Relaxed point defects in DyNdS2Cs2Se2 (Pm)

Each is one defect in a periodic cell, named by the atoms that it adds and removes. Nearby atoms may have rearranged, and its site needn't be the most stable one. Unless it was free, the lattice is the bulk crystal's, which may come from another functional.

S in place of one Dy atom (Cs12Dy5Nd6S13Se12, charge -5), loosely relaxed in r2SCAN+rVV10:
48
Lattice="-4.8531 0 -8.1892 0 -12.6001 0 -9.7011 0 8.1855" pbc="T T T"
S -4.428 -0.195 -5.044
Cs -6.093 -10.415 -4.381
Cs -6.048 -6.313 -4.315
Cs -6.257 -2.343 -4.333
Cs -2.564 -4.168 -4.242
Se -12.11 -12.576 -1.792
Se -12.133 -8.337 -1.799
Se -12.125 -4.254 -1.842
Se -8.441 -10.478 -1.653
Se -1.245 -10.237 -1.683
Se -4.983 -8.385 -1.686
Se -8.47 -6.295 -1.697
Se -1.184 -6.293 -1.715
Se -4.989 -4.228 -1.666
Se -1.241 -2.296 -1.703
Se -4.977 -12.592 -1.645
Se -8.448 -2.131 -1.632
Dy -7.267 -12.596 -0.071
Nd -3.593 -10.576 -0.08
Nd -11.043 -10.528 -0.067
Dy -7.307 -8.414 -0.064
Nd -10.963 -6.279 -0.056
Nd -3.648 -6.309 -0.117
Nd -11.045 -2.063 -0.093
Nd -3.591 -2.024 -0.094
Dy -7.307 -4.189 -0.042
S -13.428 -6.277 1.326
S -13.197 -2.57 1.319
S -9.608 -12.589 1.352
S -6.192 -10.441 1.404
S -13.2 -10.029 1.407
S -9.634 -8.359 1.38
S -2.42 -8.329 1.39
S -6.134 -6.312 1.408
S -2.43 -4.283 1.353
S -9.636 -4.22 1.394
S -6.186 -2.149 1.407
S -2.776 0 1.504
Cs -8.524 -10.441 3.947
Cs -4.787 -8.457 3.899
Cs -12.197 -8.284 3.932
Cs -8.566 -6.301 3.885
Cs -4.807 -4.19 3.884
Cs -8.544 -2.108 3.942
Cs -4.853 -0.014 3.978
Cs -11.449 -12.536 4.198
Dy -9.699 -8.4 8.113
Dy -9.706 -4.177 8.068

S in place of one Dy atom (Cs12Dy5Nd6S13Se12, charge -2, atomic moments summing to 0.6 μB), loosely relaxed in r2SCAN+rVV10:
48
Lattice="-4.8531 0 -8.1892 0 -12.6001 0 -9.7011 0 8.1855" pbc="T T T"
Dy -4.848 -4.141 -8.172
Cs -6.098 -10.619 -4.254
Cs -6.048 -6.345 -4.256
Cs -6.031 -2.089 -4.31
Se -1.361 -10.348 -1.807
Se -12.163 -8.398 -1.697
Se -4.937 -8.437 -1.658
Se -8.469 -6.341 -1.674
Se -12.18 -4.228 -1.685
Se -1.242 -2.272 -1.666
Se -12.063 -0.077 -1.749
Se -4.958 -0.045 -1.656
Se -8.478 -10.531 -1.631
Se -4.93 -4.254 -1.649
Se -8.457 -2.143 -1.638
Se -1.122 -6.322 -1.531
Nd -3.636 -10.595 0.003
Nd -11.003 -10.549 -0.04
Dy -7.305 -8.436 -0.036
Nd -10.937 -6.317 -0.019
Nd -3.645 -6.341 -0.014
Dy -7.293 -4.227 -0.045
Nd -11.001 -2.142 0.03
Nd -3.574 -2.094 -0.023
Dy -7.32 -0.055 -0.019
S -13.84 -11.172 0.295
S -6.2 -10.517 1.399
S -9.634 -8.41 1.423
S -13.42 -6.346 1.36
S -6.13 -6.34 1.426
S -9.617 -4.257 1.434
S -6.198 -2.161 1.398
S -9.682 -0.02 1.442
S -2.357 -8.458 1.456
S -2.401 -4.247 1.479
S -13.25 -2.391 1.574
S -2.7 -0.029 1.585
S -13.115 -10.093 1.931
Cs -4.859 -8.478 3.938
Cs -4.961 -0.061 3.945
Cs -8.57 -10.548 3.962
Cs -8.495 -6.312 3.95
Cs -12.122 -4.367 4.001
Cs -4.872 -4.191 3.955
Cs -8.587 -2.131 3.989
Cs -12.148 -0.14 4.024
Cs -12.07 -8.08 4.072
Dy -9.701 -8.485 8.136

Se in place of one Cs atom (Cs11Dy6Nd6S12Se13, charge +1), relaxed in r2SCAN+rVV10:
48
Lattice="-4.8531 0 -8.1892 0 -12.6001 0 -9.7011 0 8.1855" pbc="T T T"
Cs -6.026 -10.537 -4.259
Cs -5.941 -2.143 -4.267
Cs -6.006 -6.345 -4.185
Se -2.879 -11.809 -3.085
Se -1.227 -10.802 -1.699
Se -12.246 -8.389 -1.69
Se -8.408 -6.289 -1.655
Se -1.169 -6.341 -1.651
Se -12.162 -4.208 -1.696
Se -8.359 -2.05 -1.671
Se -4.655 -0.09 -1.742
Se -12.203 -0.034 -1.661
Se -8.44 -10.5 -1.648
Se -4.878 -8.478 -1.621
Se -4.865 -4.209 -1.629
Se -1.151 -2.154 -1.555
Nd -10.989 -10.495 -0.054
Nd -10.867 -6.291 -0.061
Nd -10.889 -2.118 -0.054
Dy -7.451 -12.565 0.04
Dy -7.299 -8.391 -0.036
Dy -14.5 -8.235 0.036
Nd -3.645 -6.335 -0.027
Dy -7.251 -4.171 -0.037
Nd -3.674 -10.472 0.116
Nd -3.532 -2.238 0.1
Dy -14.488 -0.191 0.081
S -13.544 -10.483 1.239
S -6.104 -2.013 1.342
S -9.68 -12.573 1.405
S -6.144 -10.523 1.405
S -9.651 -8.412 1.399
S -2.336 -8.422 1.437
S -13.359 -6.305 1.431
S -6.126 -6.293 1.388
S -9.611 -4.201 1.393
S -13.334 -2.203 1.407
S -2.304 -4.302 1.485
S -2.361 -0.031 1.454
Cs -8.55 -10.544 3.907
Cs -12.136 -8.462 3.92
Cs -8.516 -6.287 3.913
Cs -8.628 -2.035 3.945
Cs -4.88 -8.386 3.974
Cs -4.863 -4.164 3.953
Cs -12.077 -4.092 3.985
Cs -4.874 -0.01 3.977
Dy -9.664 -4.227 8.137

Se in place of one Cs atom (Cs11Dy6Nd6S12Se13, charge -1), loosely relaxed in r2SCAN+rVV10:
48
Lattice="-4.8531 0 -8.1892 0 -12.6001 0 -9.7011 0 8.1855" pbc="T T T"
Cs -5.844 -10.605 -4.196
Cs -6.045 -6.296 -4.173
Cs -2.465 -4.354 -4.128
Cs -5.952 -2.038 -4.136
Se -8.382 -10.455 -1.652
Se -12.17 -8.362 -1.661
Se -12.175 -12.588 -1.588
Se -1.221 -10.46 -1.631
Se -4.903 -8.382 -1.605
Se -1.212 -6.364 -1.622
Se -8.43 -6.261 -1.597
Se -4.908 -4.192 -1.561
Se -12.197 -4.13 -1.587
Se -8.456 -2.072 -1.559
Se -4.83 0 -1.566
Se -1.145 -2.132 -1.499
Dy -0.065 -12.458 -0.065
Dy -0.073 -4.351 -0.062
Dy -7.222 -12.575 -0.02
Nd -10.881 -10.469 -0.012
Nd -3.649 -10.487 0.043
Dy -7.282 -8.38 0.015
Dy -0.004 -8.42 -0.004
Nd -10.918 -6.256 -0.017
Dy -7.302 -4.146 0.04
Nd -3.675 -6.31 0.069
Nd -3.616 -2.082 0.065
Nd -10.944 -1.996 0.222
S -13.403 -10.442 1.341
S -13.676 -2.076 1.285
S -9.47 -12.449 1.387
S -13.413 -6.318 1.425
S -2.359 -12.553 1.512
S -6.121 -10.443 1.47
S -9.64 -8.353 1.462
S -2.341 -8.393 1.513
S -6.142 -6.278 1.471
S -9.646 -4.206 1.492
S -2.366 -4.237 1.514
S -6.135 -2.084 1.49
Se -12.301 -1.22 2.837
Cs -12.153 -8.548 3.944
Cs -4.868 -12.59 4.025
Cs -8.57 -10.518 3.985
Cs -4.828 -8.382 4.002
Cs -8.488 -6.26 3.988
Cs -4.878 -4.132 4.047
Cs -8.692 -1.983 3.996

Se in place of one Cs atom (Cs11Dy6Nd6S12Se13, charge -3), loosely relaxed in r2SCAN+rVV10:
48
Lattice="-4.8531 0 -8.1892 0 -12.6001 0 -9.7011 0 8.1855" pbc="T T T"
Dy -4.659 -0.007 -7.799
Cs -5.891 -10.581 -4.179
Cs -5.964 -6.296 -4.236
Cs -5.897 -2.023 -4.175
Se -1.353 -6.303 -1.81
Se -8.458 -10.499 -1.597
Se -12.145 -8.452 -1.64
Se -4.934 -8.427 -1.603
Se -8.421 -6.303 -1.604
Se -12.144 -4.153 -1.641
Se -4.93 -4.174 -1.602
Se -8.459 -2.105 -1.597
Se -4.715 -0.001 -1.624
Se -1.153 -10.581 -1.518
Se -1.149 -2.01 -1.514
Se -12.177 -0.004 -1.523
Dy -7.136 -0.002 -0.131
Nd -3.56 -10.505 0.046
Dy -7.312 -8.452 0.023
Nd -10.96 -6.302 -0.015
Nd -3.693 -6.302 0.002
Dy -7.313 -4.154 0.022
Nd -3.563 -2.095 0.049
Nd -11.009 -10.659 0.363
Nd -11.011 -1.952 0.364
S -13.62 -10.104 1.353
S -13.429 -6.303 1.357
S -6.16 -6.3 1.446
S -13.625 -2.507 1.364
S -9.197 -0.005 1.379
S -6.084 -10.471 1.459
S -9.644 -8.383 1.512
S -2.398 -8.332 1.484
S -2.401 -4.266 1.478
S -9.641 -4.219 1.514
S -6.083 -2.131 1.458
S -2.381 -12.599 1.609
Se -12.151 -0.003 2.433
Cs -8.662 -10.638 4.035
Cs -12.167 -8.677 3.992
Cs -4.845 -8.422 4.013
Cs -8.487 -6.306 3.99
Cs -4.844 -4.185 4.013
Cs -12.139 -3.885 4.007
Cs -8.641 -1.973 4.037
Cs -4.946 -0.001 4.056
Dy -9.77 -8.318 8.017
Dy -9.768 -4.278 8.01

Se in place of one Cs atom (Cs11Dy6Nd6S12Se13, charge -2, atomic moments summing to 0.7 μB), loosely relaxed in r2SCAN+rVV10:
48
Lattice="-4.8531 0 -8.1892 0 -12.6001 0 -9.7011 0 8.1855" pbc="T T T"
Dy -4.797 -0.003 -8.032
Cs -5.888 -10.59 -4.215
Cs -6.011 -6.285 -4.234
Cs -5.962 -2.015 -4.162
Se -1.266 -6.322 -1.736
Se -4.789 -12.592 -1.615
Se -1.147 -10.552 -1.557
Se -8.456 -10.484 -1.629
Se -12.128 -8.427 -1.625
Se -4.926 -8.413 -1.617
Se -8.434 -6.281 -1.593
Se -4.932 -4.183 -1.601
Se -12.153 -4.129 -1.585
Se -8.489 -2.07 -1.554
Se -1.171 -2.052 -1.546
Se -12.181 -0.008 -1.522
Dy -7.169 -12.587 -0.083
Nd -3.602 -10.502 0.019
Dy -7.302 -8.425 0.015
Nd -10.933 -6.275 0.014
Nd -3.663 -6.302 0.016
Dy -7.307 -4.144 0.029
Nd -3.607 -2.096 0.031
Nd -10.939 -10.569 0.164
Nd -10.989 -1.966 0.33
S -9.302 -12.478 1.396
S -13.489 -10.303 1.36
S -13.42 -6.308 1.382
S -6.142 -6.291 1.444
S -13.68 -2.331 1.358
S -2.37 -12.586 1.538
S -6.091 -10.457 1.457
S -9.64 -8.394 1.512
S -2.366 -8.376 1.48
S -9.634 -4.193 1.529
S -2.402 -4.24 1.481
S -6.116 -2.097 1.471
Se -12.032 -0.555 2.688
Cs -8.565 -10.6 4.047
Cs -12.162 -8.606 3.992
Cs -4.821 -8.398 3.989
Cs -8.472 -6.269 4.01
Cs -4.862 -4.148 4.02
Cs -12.176 -3.954 3.985
Cs -8.67 -1.928 4.02
Cs -4.937 -0.008 4.03
Dy -9.732 -8.38 8.112
Dy -9.769 -4.277 8.064

Se in place of one Nd atom (Cs12Dy6Nd5S12Se13, charge +1), relaxed in r2SCAN+rVV10:
48
Lattice="-4.8531 0 -8.1892 0 -12.6001 0 -9.7011 0 8.1855" pbc="T T T"
Dy -4.88 -12.553 -8.133
Dy -4.887 -8.446 -8.137
Cs -6.117 -10.5 -4.229
Cs -6.062 -6.275 -4.241
Cs -6.067 -2.126 -4.237
Se -4.9 -4.201 -1.652
Se -4.988 -12.586 -1.641
Se -1.168 -10.502 -1.612
Se -4.987 -8.413 -1.646
Se -1.11 -6.352 -1.637
Se -8.444 -6.302 -1.611
Se -12.142 -4.181 -1.643
Se -8.444 -2.101 -1.601
Se -1.113 -2.045 -1.631
Se -12.02 -12.348 -1.506
Se -8.735 -10.499 -1.483
Se -12.029 -8.661 -1.513
Se -10.899 -10.501 -0.21
Nd -3.677 -10.498 -0.035
Nd -10.885 -6.3 0.042
Nd -3.617 -6.301 -0.049
Dy -7.262 -4.205 -0.014
Nd -3.62 -2.101 -0.045
Dy -7.308 -8.354 0.06
Nd -10.866 -2.098 0.073
Dy -7.307 -0.047 0.062
S -9.665 -12.558 1.438
S -13.399 -10.496 1.405
S -6.147 -10.499 1.433
S -9.669 -8.429 1.43
S -13.398 -6.298 1.396
S -6.106 -6.3 1.429
S -2.361 -4.199 1.406
S -13.399 -2.1 1.406
S -6.11 -2.1 1.434
S -2.384 -12.589 1.451
S -2.383 -8.407 1.452
S -9.599 -4.211 1.51
Cs -12.153 -12.566 3.941
Cs -8.552 -10.504 3.919
Cs -12.148 -8.433 3.936
Cs -4.835 -8.393 3.95
Cs -8.428 -6.383 3.993
Cs -12.123 -4.205 3.99
Cs -4.815 -4.199 3.975
Cs -8.435 -2.01 3.997
Cs -4.838 -0.013 3.958
Dy -9.687 -4.196 8.157

Se in place of one Nd atom (Cs12Dy6Nd5S12Se13, charge -1), loosely relaxed in r2SCAN+rVV10:
48
Lattice="-4.8531 0 -8.1892 0 -12.6001 0 -9.7011 0 8.1855" pbc="T T T"
Dy -4.887 -12.533 -8.086
Dy -4.887 -8.474 -8.091
Cs -6.116 -10.499 -4.198
Cs -6.06 -6.323 -4.211
Cs -6.062 -2.08 -4.214
Se -12.275 -8.322 -1.663
Se -4.9 -4.201 -1.664
Se -12.275 -0.083 -1.657
Se -8.359 -10.502 -1.573
Se -1.176 -10.504 -1.591
Se -4.917 -8.389 -1.629
Se -8.429 -6.311 -1.608
Se -1.117 -6.319 -1.604
Se -8.433 -2.087 -1.609
Se -1.123 -2.078 -1.61
Se -4.915 -0.012 -1.628
Se -12.103 -4.204 -1.534
Se -10.951 -10.502 -1.414
Nd -3.672 -10.497 -0.018
Nd -3.603 -6.293 -0.028
Dy -14.514 -4.196 0.006
Dy -7.256 -4.201 -0.007
Nd -3.604 -2.112 -0.025
Dy -7.31 -8.35 0.103
Nd -10.854 -6.362 0.1
Nd -10.85 -2.042 0.106
Dy -7.308 -0.052 0.106
S -6.061 -6.252 1.439
S -6.06 -2.149 1.439
S -13.595 -10.501 1.503
S -6.108 -10.498 1.459
S -2.423 -8.385 1.48
S -13.4 -6.303 1.463
S -9.607 -4.206 1.454
S -2.336 -4.202 1.463
S -13.399 -2.095 1.47
S -2.428 -0.01 1.477
S -9.492 -8.227 1.591
S -9.496 -0.169 1.584
Cs -12.069 -12.533 3.905
Cs -8.552 -10.498 3.896
Cs -12.07 -8.473 3.905
Cs -4.893 -12.598 3.992
Cs -4.892 -8.408 3.994
Cs -8.42 -6.153 3.989
Cs -12.098 -4.202 3.998
Cs -4.812 -4.201 4.015
Cs -8.422 -2.243 3.993

Se in place of one Nd atom (Cs12Dy6Nd5S12Se13, charge -3), loosely relaxed in r2SCAN+rVV10:
48
Lattice="-4.8531 0 -8.1892 0 -12.6001 0 -9.7011 0 8.1855" pbc="T T T"
Cs -6.025 -2.066 -4.256
Cs -6.054 -10.521 -4.233
Cs -6.111 -6.368 -4.236
Cs -2.433 -8.188 -4.073
Se -1.211 -10.492 -1.693
Se -8.471 -6.404 -1.65
Se -4.924 -4.249 -1.69
Se -8.405 -2.173 -1.699
Se -1.184 -2.136 -1.685
Se -12.229 -0.093 -1.733
Se -4.827 -0.037 -1.699
Se -8.349 -10.551 -1.633
Se -4.851 -8.408 -1.643
Se -1.203 -6.201 -1.588
Se -12.117 -4.277 -1.51
Dy -7.252 -8.524 -0.098
Nd -3.635 -2.12 -0.053
Nd -3.604 -10.546 -0.02
Nd -10.985 -6.671 0.026
Nd -3.64 -6.305 0.019
Dy -7.333 -4.281 -0.018
Dy -14.518 -4.181 -0.019
Nd -10.879 -2.025 -0.048
Dy -7.318 -0.031 -0.04
Se -11.128 -9.512 1.278
S -9.693 -4.288 1.338
S -6.076 -10.576 1.397
S -13.646 -10.512 1.375
S -2.404 -8.413 1.447
S -13.478 -6.274 1.445
S -6.102 -6.311 1.418
S -6.074 -2.206 1.387
S -13.398 -2.061 1.409
S -2.376 -0.046 1.425
S -2.363 -4.192 1.482
S -9.42 -0.295 1.523
S -9.207 -8.146 1.697
Cs -12.006 -12.391 3.7
Cs -8.559 -10.585 3.876
Cs -12.131 -4.15 3.899
Cs -4.901 -12.598 4.027
Cs -4.98 -8.528 4.034
Cs -8.497 -5.991 4.015
Cs -4.881 -4.271 3.999
Cs -8.427 -2.282 3.969
Se -7.569 -8.289 6.282
Dy -9.637 -12.589 8.041
Dy -9.652 -8.427 8.11

Se in place of one Nd atom (Cs12Dy6Nd5S12Se13, charge -5), relaxed in r2SCAN+rVV10:
48
Lattice="-4.8531 0 -8.1892 0 -12.6001 0 -9.7011 0 8.1855" pbc="T T T"
S -5.235 -10.18 -6.901
Cs -5.888 -6.365 -4.238
Cs -5.96 -1.99 -4.206
Cs -6.1 -10.58 -3.908
Se -1.229 -10.367 -1.938
Se -12.23 -8.311 -1.721
Se -8.347 -6.285 -1.703
Se -1.271 -6.168 -1.748
Se -4.924 -4.12 -1.713
Se -8.378 -1.962 -1.658
Se -4.665 -12.53 -1.563
Se -4.786 -8.397 -1.606
Se -12.054 -4.12 -1.55
Se -1.092 -2.198 -1.58
Se -8.392 -10.496 -1.491
Nd -10.841 -6.349 -0.07
Dy -7.135 -12.527 0.048
Dy -14.293 -12.429 -0.008
Dy -7.259 -8.433 0.015
Nd -3.695 -6.222 -0.016
Dy -14.455 -4.165 -0.018
Dy -7.307 -4.108 -0.034
Nd -3.536 -2.079 0.019
Nd -10.901 -1.57 0.056
Nd -3.23 -10.393 0.184
Se -11.955 -11.608 1.095
S -13.378 -6.337 1.34
S -9.672 -4.126 1.316
S -5.932 -10.413 1.434
S -6.147 -6.157 1.423
S -5.966 -2.209 1.423
S -9.444 -8.131 1.522
S -2.277 -4.191 1.501
S -13.412 -2.198 1.458
S -2.418 -0.121 1.583
S -2.688 -8.05 1.658
S -8.999 -0.337 1.738
Cs -12.278 -8.94 3.257
Cs -8.506 -10.431 3.806
Cs -12.107 -4.246 3.839
Cs -8.422 -2.521 3.942
Cs -4.927 -12.514 4.009
Cs -8.473 -6.185 3.959
Cs -4.759 -4.158 3.999
Cs -4.944 -8.443 4.092
Cs -11.846 -0.277 4.118
Se -7.546 -0.214 6.097
Dy -9.72 -8.232 7.851

Se in place of one Nd atom (Cs12Dy6Nd5S12Se13, charge -2, atomic moments summing to 0.6 μB), loosely relaxed in r2SCAN+rVV10:
48
Lattice="-4.8531 0 -8.1892 0 -12.6001 0 -9.7011 0 8.1855" pbc="T T T"
Dy -4.873 -8.475 -8.136
Cs -6.046 -10.515 -4.244
Cs -6.066 -6.348 -4.204
Cs -6.086 -2.07 -4.203
Se -12.429 -8.197 -1.744
Se -12.307 -0.148 -1.658
Se -8.178 -10.567 -1.61
Se -1.204 -10.51 -1.613
Se -4.888 -8.404 -1.635
Se -8.428 -6.342 -1.603
Se -1.175 -6.301 -1.618
Se -4.93 -4.203 -1.649
Se -8.426 -2.097 -1.588
Se -1.18 -2.129 -1.608
Se -4.899 -0.034 -1.623
Se -12.13 -4.218 -1.524
Se -10.635 -10.136 -1.437
Dy -14.53 -12.553 0.017
Nd -3.665 -10.524 -0.002
Nd -3.62 -6.302 -0.022
Dy -14.532 -4.215 0.006
Dy -7.305 -4.215 0.008
Nd -3.614 -2.113 0.004
Dy -7.299 -8.385 0.108
Nd -10.89 -6.425 0.056
Nd -10.908 -2.002 0.053
Dy -7.297 -0.07 0.144
S -6.081 -6.26 1.443
S -9.66 -4.213 1.422
S -13.58 -10.5 1.458
S -6.09 -10.511 1.489
S -2.42 -8.399 1.47
S -13.416 -6.322 1.479
S -2.353 -4.215 1.495
S -6.076 -2.181 1.472
S -13.429 -2.106 1.482
S -2.413 -0.019 1.479
S -9.46 -8.226 1.625
S -9.485 -0.183 1.602
Cs -12.066 -12.529 3.891
Cs -12.053 -8.489 3.894
Cs -8.465 -10.523 3.987
Cs -4.881 -8.356 3.975
Cs -8.47 -6.077 3.969
Cs -12.131 -4.21 3.982
Cs -4.847 -4.207 4.047
Cs -8.459 -2.255 4.03
Cs -4.92 -12.555 4.091

Se in place of one Nd atom (Cs12Dy6Nd5S12Se13, charge -4, atomic moments summing to 0.7 μB), relaxed in r2SCAN+rVV10:
48
Lattice="-4.8531 0 -8.1892 0 -12.6001 0 -9.7011 0 8.1855" pbc="T T T"
S -4.325 -10.229 -6.585
Cs -5.994 -6.358 -4.276
Cs -6.048 -2.019 -4.26
Cs -6.292 -10.505 -4.102
Se -4.818 -12.57 -1.665
Se -1.156 -10.47 -1.661
Se -4.853 -8.394 -1.694
Se -12.28 -8.313 -1.718
Se -8.392 -6.289 -1.71
Se -1.211 -6.217 -1.698
Se -4.901 -4.146 -1.725
Se -8.413 -2.014 -1.678
Se -1.113 -2.134 -1.594
Se -8.442 -10.496 -1.513
Se -12.092 -4.138 -1.548
Nd -10.892 -6.385 -0.055
Nd -3.661 -6.269 -0.056
Dy -7.235 -12.542 -0.008
Dy -14.231 -12.405 0.019
Nd -3.563 -10.467 -0.001
Dy -7.332 -8.424 -0.015
Dy -14.48 -4.152 -0.028
Dy -7.305 -4.144 -0.045
Nd -3.558 -2.062 -0.014
Nd -10.915 -1.702 0.01
Se -11.567 -11.506 1.051
S -9.659 -4.149 1.31
S -6.042 -10.44 1.425
S -13.387 -6.279 1.41
S -6.097 -6.205 1.399
S -6.003 -2.176 1.398
S -2.361 -12.58 1.453
S -2.493 -8.293 1.459
S -9.44 -8.119 1.534
S -2.338 -4.2 1.464
S -13.425 -2.122 1.456
S -9.119 -0.369 1.703
Cs -12.031 -8.591 3.72
Cs -8.597 -10.465 3.83
Cs -12.082 -4.189 3.878
Cs -4.94 -12.522 3.992
Cs -8.442 -6.174 3.966
Cs -4.834 -4.162 3.987
Cs -8.454 -2.492 3.954
Cs -4.955 -8.443 4.054
Cs -12.011 -0.127 4.081
Se -7.537 -0.206 6.135
Dy -9.701 -8.33 8.077

Se in place of one Dy atom (Cs12Dy5Nd6S12Se13, charge +1), loosely relaxed in r2SCAN+rVV10:
48
Lattice="-4.8531 0 -8.1892 0 -12.6001 0 -9.7011 0 8.1855" pbc="T T T"
Cs -6.086 -10.517 -4.246
Cs -6.067 -6.304 -4.218
Cs -6.089 -2.081 -4.242
Se -4.875 -8.43 -1.659
Se -4.878 -4.167 -1.659
Se -8.501 -10.512 -1.628
Se -12.187 -8.407 -1.635
Se -8.427 -6.299 -1.636
Se -1.119 -6.289 -1.614
Se -12.186 -4.195 -1.627
Se -8.503 -2.089 -1.627
Se -4.919 0 -1.632
Se -1.064 -10.719 -1.519
Se -1.059 -1.885 -1.507
Se -12.414 -0.001 -1.514
Dy -7.272 -8.396 -0.039
Nd -10.884 -6.303 -0.026
Nd -3.621 -6.296 -0.031
Dy -7.271 -4.204 -0.036
Dy -7.325 -0.001 -0.034
Nd -10.925 -10.451 0.063
Nd -3.695 -10.524 0.051
Dy -14.516 -8.379 0.054
Dy -14.503 -4.222 0.076
Nd -10.922 -2.148 0.064
Nd -3.695 -2.077 0.054
S -2.417 -12.599 1.449
S -6.158 -10.505 1.423
S -2.356 -8.394 1.424
S -6.122 -6.299 1.38
S -2.357 -4.2 1.433
S -13.387 -2.166 1.449
S -6.16 -2.092 1.426
S -9.662 -12.598 1.469
S -13.386 -10.424 1.45
S -9.616 -8.385 1.463
S -13.36 -6.307 1.468
S -9.618 -4.214 1.465
Cs -8.471 -10.492 3.944
Cs -8.472 -2.113 3.947
Cs -12.234 -0.003 3.9
Cs -12.081 -8.428 4.001
Cs -4.853 -8.383 3.964
Cs -8.438 -6.3 3.967
Cs -12.087 -4.164 4.007
Cs -4.856 -4.219 3.965
Cs -4.909 -0.001 3.98
Se -9.723 -12.599 7.951

Se in place of one Dy atom (Cs12Dy5Nd6S12Se13, charge -1), loosely relaxed in r2SCAN+rVV10:
48
Lattice="-4.8531 0 -8.1892 0 -12.6001 0 -9.7011 0 8.1855" pbc="T T T"
Dy -4.803 -8.408 -8.073
Dy -4.799 -4.201 -8.067
Cs -6.019 -10.566 -4.262
Cs -6.02 -2.053 -4.262
Cs -6.036 -6.312 -4.194
Se -1.254 -10.324 -1.661
Se -1.254 -2.288 -1.663
Se -12.082 -0.013 -1.651
Se -8.469 -10.506 -1.613
Se -12.179 -8.42 -1.637
Se -4.889 -8.422 -1.619
Se -8.439 -6.312 -1.641
Se -12.184 -4.199 -1.634
Se -4.89 -4.192 -1.62
Se -8.466 -2.112 -1.606
Se -4.906 -0.013 -1.611
Se -1.106 -6.307 -1.52
Dy -7.264 -8.415 -0.024
Nd -10.895 -6.311 -0.022
Nd -3.614 -6.307 0.01
Dy -7.265 -4.213 -0.02
Dy -7.318 -0.004 -0.02
Nd -3.661 -10.558 0.088
Nd -10.956 -10.458 0.098
Nd -10.955 -2.163 0.099
Nd -3.659 -2.061 0.095
S -6.184 -10.492 1.438
S -13.364 -6.306 1.44
S -6.12 -6.312 1.432
S -6.188 -2.122 1.433
S -9.596 -8.367 1.461
S -2.371 -8.401 1.502
S -9.598 -4.251 1.463
S -2.373 -4.215 1.508
S -9.648 -0.01 1.471
S -13.249 -10.24 1.589
S -13.25 -2.371 1.587
S -2.667 -0.006 1.608
Cs -12.216 -0.005 3.9
Cs -8.53 -10.509 3.965
Cs -4.857 -8.441 3.985
Cs -12.095 -8.227 4.002
Cs -8.468 -6.311 3.998
Cs -12.099 -4.375 4.01
Cs -4.86 -4.183 3.986
Cs -8.535 -2.114 3.966
Cs -4.94 -0.009 4.003
Se -9.755 -0.012 6.742

Se in place of one Dy atom (Cs12Dy5Nd6S12Se13, charge -3), loosely relaxed in r2SCAN+rVV10:
48
Lattice="-4.8531 0 -8.1892 0 -12.6001 0 -9.7011 0 8.1855" pbc="T T T"
Cs -2.667 -0.036 -4.427
Cs -6.006 -2.043 -4.259
Cs -6.001 -10.484 -4.24
Cs -6.015 -6.282 -4.182
Se -1.224 -2.781 -1.863
Se -1.301 -10.183 -1.666
Se -12.14 -8.397 -1.654
Se -12.092 -4.235 -1.65
Se -4.987 -12.551 -1.629
Se -8.407 -10.46 -1.577
Se -4.898 -8.364 -1.586
Se -8.396 -6.283 -1.634
Se -4.871 -4.147 -1.602
Se -8.393 -2.105 -1.593
Se -12.023 -0.005 -1.569
Se -1.106 -6.347 -1.536
Se -1.066 -0.306 -1.485
Nd -3.368 -1.894 -0.087
Nd -3.57 -10.552 0.048
Nd -10.962 -10.524 0.041
Dy -7.248 -8.405 0.026
Nd -10.828 -6.315 -0.004
Nd -3.589 -6.255 0.013
Dy -7.216 -4.139 0.024
Nd -10.948 -2.087 0.031
Dy -7.27 0.001 0.04
Dy -14.509 -8.454 0.064
Dy -14.449 -4.259 0.092
S -13.346 -6.368 1.395
S -6.089 -2.081 1.423
S -6.164 -10.464 1.472
S -9.566 -8.37 1.502
S -2.366 -8.361 1.532
S -6.072 -6.268 1.476
S -9.562 -4.23 1.483
S -2.316 -4.163 1.5
S -9.631 -0.005 1.508
S -13.242 -10.216 1.591
S -13.24 -2.436 1.567
S -2.714 -12.532 1.762
Cs -12.162 -4.538 3.886
Cs -4.846 -8.445 3.996
Cs -12.093 -8.251 3.991
Cs -8.469 -6.284 4.01
Cs -4.804 -4.102 3.962
Cs -4.985 -12.59 4.068
Cs -8.608 -10.616 4.122
Cs -8.515 -2.007 4.073

Se in place of one Dy atom (Cs12Dy5Nd6S12Se13, charge -2, atomic moments summing to 0.6 μB), loosely relaxed in r2SCAN+rVV10:
48
Lattice="-4.8531 0 -8.1892 0 -12.6001 0 -9.7011 0 8.1855" pbc="T T T"
Cs -5.997 -10.553 -4.253
Cs -5.993 -2.052 -4.255
Cs -6.019 -6.307 -4.184
Se -1.282 -10.151 -1.715
Se -1.281 -2.498 -1.737
Se -8.419 -10.496 -1.6
Se -12.151 -8.403 -1.642
Se -4.892 -8.409 -1.6
Se -8.416 -6.308 -1.638
Se -12.151 -4.22 -1.647
Se -4.886 -4.199 -1.606
Se -8.414 -2.112 -1.6
Se -12.055 -0.011 -1.607
Se -4.876 -0.002 -1.617
Se -1.116 -6.309 -1.521
Dy -7.257 -8.419 0.005
Nd -10.862 -6.308 -0.013
Nd -3.604 -6.302 0.019
Dy -7.254 -4.195 0.001
Nd -10.966 -2.109 0.044
Dy -7.284 -0.001 -0.001
Nd -3.596 -10.555 0.072
Nd -10.97 -10.516 0.051
Dy -14.496 -8.413 0.088
Dy -14.478 -4.212 0.096
Nd -3.593 -2.046 0.071
S -6.152 -10.487 1.444
S -13.355 -6.315 1.416
S -6.147 -2.12 1.436
S -9.589 -8.377 1.467
S -2.358 -8.392 1.527
S -6.099 -6.303 1.457
S -9.583 -4.234 1.466
S -2.35 -4.21 1.523
S -9.615 -0.014 1.477
S -13.246 -10.221 1.588
S -13.246 -2.394 1.581
S -2.693 -0.001 1.671
Cs -12.268 -0.012 3.841
Cs -8.55 -10.564 4.038
Cs -4.852 -8.452 3.991
Cs -12.109 -8.197 3.967
Cs -8.481 -6.309 3.999
Cs -12.114 -4.434 3.954
Cs -4.845 -4.157 3.99
Cs -8.533 -2.063 4.031
Cs -4.964 -0.001 4.047
Se -10.288 -0.054 6.709
